Relaxed crystal structures

ZnSnSbP (Cc), relaxed in r2SCAN:
{"group": "Cc", "cell": {"a": 8.467, "b": 8.468, "c": 7.3, "beta": 125.36}, "sites": [["Zn", "4a", 0, 0.1491, 0], ["Sn", "4a", 0.0377, 0.3887, 0.5009], ["Sb", "4a", 0.1319, 0.1102, 0.7514], ["P", "4a", 0.156, 0.3653, 0.2499]]}

Rb2ZnSnSe4 (Fddd), relaxed in r2SCAN:
{"group": "Fddd", "origin": 2, "cell": {"a": 6.313, "b": 14.227, "c": 23.985}, "sites": [["Zn", "8a", 0.125, 0.125, 0.125], ["Sn", "8b", 0.125, 0.125, 0.625], ["Rb", "16g", 0.125, 0.125, 0.4425], ["Se", "32h", 0.8765, 0.2228, 0.1827]]}

ZnSnSbP (I212121), relaxed in r2SCAN:
{"group": "I2_12_12_1", "cell": {"a": 5.951, "b": 5.982, "c": 12.05}, "sites": [["Zn", "4c", 0, 0.25, 0.1045], ["Sn", "4c", 0, 0.25, 0.6174], ["Sb", "4a", 0.7882, 0, 0.25], ["P", "4b", 0.25, 0.013, 0]]}

ZnIn2SnAs4 (I-42m), relaxed in r2SCAN:
{"group": "I-42m", "cell": {"a": 5.984, "c": 12.007}, "sites": [["Zn", "2a", 0, 0, 0], ["In", "4d", 0, 0.5, 0.25], ["Sn", "2b", 0, 0, 0.5], ["As", "8i", 0.2393, 0.2393, 0.1194]]}
